Relaxed structures from a DFT study of the aqueous cleavage of the Si-N bond of Si(NHSiH3)2F-NHSiH3 (a cluster model of silicon nitride) by water (helped by NH3); 3 further explicit waters

They can include metastable forms and fragments. Learned potentials proposed many of the starting structures.

The reactants' complex (1 F, 23 H, 4 N, 4 O and 4 Si atoms, singlet), relaxed in B3LYP-D4 in a continuum of water:
36
pbc="F F F"
F -1.295 -2.246 -1.51
Si -0.396 -0.933 -1.149
N 0.267 -0.213 -2.556
Si -0.595 0.893 -3.602
N -1.532 0.159 -0.495
Si -3.258 0.068 -0.405
N 0.826 -1.541 -0.138
Si 0.888 -3.04 0.728
O 1.103 1.293 2.639
N -0.95 -0.428 2.884
O 2.136 1.803 -1.275
O 0.004 2.592 0.414
O 2.969 0.347 0.911
H 1.031 -0.723 -3.006
H -0.691 2.234 -2.979
H 0.171 0.99 -4.867
H -1.972 0.423 -3.896
H -1.118 1.038 -0.145
H -3.725 -0.851 0.667
H -3.837 -0.415 -1.683
H -3.77 1.428 -0.11
H 1.618 -0.916 0.054
H 1.882 -2.898 1.82
H 1.293 -4.184 -0.131
H -0.44 -3.368 1.304
H 1.297 1.722 3.486
H 0.351 0.629 2.815
H -0.758 -1.355 3.269
H -1.26 -0.56 1.918
H -1.747 -0.053 3.403
H 2.549 1.302 -0.533
H 1.62 1.128 -1.758
H 0.723 2.428 -0.235
H 0.367 2.228 1.252
H 3.866 0.332 1.276
H 2.382 0.687 1.633

The products' complex (1 F, 23 H, 4 N, 4 O and 4 Si atoms, singlet), relaxed in B3LYP-D4 in a continuum of water:
36
pbc="F F F"
F 1.366 0.946 -1.304
Si 0.187 -0.201 -1.369
N -0.059 -0.477 -3.046
Si -0.183 -2.009 -3.841
N 0.822 -1.644 -0.69
Si 0.156 -2.6 0.59
N 2.332 1.173 1.685
Si 3.325 -0.108 2.315
O -2.042 2.766 -0.776
N -0.573 1.018 2.052
O -1.056 0.318 -0.525
O -1.672 3.679 1.774
O -3.376 -0.979 -0.753
H -0.243 0.338 -3.633
H 1.106 -2.751 -3.853
H -0.595 -1.759 -5.245
H -1.186 -2.897 -3.198
H 1.708 -1.985 -1.066
H 0.069 -1.865 1.878
H -1.219 -3.064 0.265
H 1.032 -3.782 0.778
H 2.242 1.215 0.667
H 4.778 0.026 2.011
H 3.168 -0.126 3.79
H 2.853 -1.386 1.736
H -1.852 3.423 0.833
H -1.508 3.24 -1.431
H -0.968 1.969 2.178
H -0.933 0.383 2.769
H 0.473 1.055 2.094
H -3.171 -1.902 -0.546
H -1.651 1.843 -0.735
H 2.548 2.112 2.027
H -2.544 3.856 2.159
H -2.5 -0.506 -0.668
H -0.833 0.679 1.08

An intermediate (1 F, 23 H, 4 N, 4 O and 4 Si atoms, singlet), relaxed in B3LYP-D4 in a continuum of water:
36
pbc="F F F"
F -0.069 -2.169 0.655
Si 0.393 -0.436 0.669
N 1.907 -0.918 1.397
Si 2.457 -2.523 1.676
N 0.175 -0.435 -1.061
Si -0.429 -1.717 -2.027
N -1.023 -0.171 1.702
Si -1.79 -1.408 2.641
O 2.41 2.24 -1.334
N -1.181 2.676 -0.733
O 0.368 2.552 -3.147
O -3.091 0.615 -0.137
O 0.82 1.307 0.639
H 2.589 -0.182 1.569
H 3.842 -2.421 2.22
H 2.537 -3.366 0.452
H 1.658 -3.283 2.673
H 0.417 0.413 -1.567
H -1.8 -2.161 -1.651
H 0.427 -2.933 -2.064
H -0.509 -1.204 -3.426
H -1.077 0.757 2.121
H -0.862 -2.253 3.437
H -2.691 -0.72 3.608
H -2.636 -2.309 1.819
H 1.891 1.87 -0.57
H 3.069 1.561 -1.544
H -1.453 3.62 -0.447
H -0.431 2.295 -0.106
H -0.798 2.689 -1.701
H 0.243 1.726 -3.637
H 1.168 2.4 -2.584
H -2.391 0.242 0.459
H -1.997 2.033 -0.671
H 1.074 1.672 1.498
H -3.215 -0.056 -0.826

An intermediate (1 F, 23 H, 4 N, 4 O and 4 Si atoms, singlet), relaxed in B3LYP-D4 in a continuum of water:
36
pbc="F F F"
F 0.18 1.23 -1.565
Si -0.28 0.029 -0.408
N -0.718 1.282 0.734
Si -0.219 2.939 0.581
N -1.44 -0.605 -1.528
Si -1.752 0.003 -3.114
N -0.808 -1.385 0.939
Si -0.083 -3.009 0.68
O 0.233 -0.361 3.482
N 3.168 0.142 -2.042
O 1.253 -0.621 -0.308
O -3.62 1.433 0.286
O 2.543 -0.11 2.031
H -0.861 0.999 1.702
H -0.569 3.607 1.863
H -0.935 3.641 -0.511
H 1.241 3.116 0.367
H -2.043 -1.375 -1.248
H -0.577 -0.076 -4.02
H -2.825 -0.849 -3.695
H -2.236 1.408 -3.135
H -0.511 -1.061 1.881
H -0.975 -3.997 1.334
H 1.24 -3.035 1.329
H -0.009 -3.299 -0.764
H 0.328 -1.052 4.155
H 1.129 -0.277 3.069
H 2.844 0.105 -3.012
H 1.945 -0.309 -0.986
H 3.455 1.108 -1.867
H 3.182 -0.82 2.191
H -3.932 2.019 0.991
H -1.831 -1.439 0.995
H -2.645 1.387 0.419
H 2.115 -0.338 1.165
H 4.015 -0.43 -1.993

An intermediate (1 F, 23 H, 4 N, 4 O and 4 Si atoms, singlet), relaxed in B3LYP-D4 in a continuum of water:
36
pbc="F F F"
F -1.168 -0.852 -0.894
Si 0.013 0.289 -0.198
N -1.252 0.884 0.87
Si -2.949 0.6 0.639
N 0.95 -1.078 0.328
Si 0.532 -2.743 0.201
N 0.228 0.982 -1.775
Si -0.458 0.435 -3.257
O -2.95 -2.595 -2.026
N 3.505 1.527 -0.616
O -0.56 -0.405 3.356
O 1.226 1.494 0.51
O 1.666 1.173 3.136
H -1.048 1.787 1.301
H -3.448 0.922 -0.723
H -3.322 -0.801 0.949
H -3.666 1.485 1.597
H 1.818 -0.883 0.822
H 0.433 -3.234 -1.199
H -0.746 -3.094 0.877
H 1.615 -3.518 0.867
H 0.811 1.812 -1.846
H -1.939 0.545 -3.322
H -0.111 -0.973 -3.584
H 0.097 1.297 -4.337
H -2.309 -1.976 -1.626
H -2.451 -3.037 -2.729
H 4.27 1.632 0.056
H 3.592 2.29 -1.294
H 3.666 0.653 -1.123
H -0.881 -0.037 2.494
H -1.215 -0.118 4.01
H 2.222 1.517 0.026
H 1.389 1.421 1.493
H 0.883 0.613 3.365
H 1.557 1.987 3.651
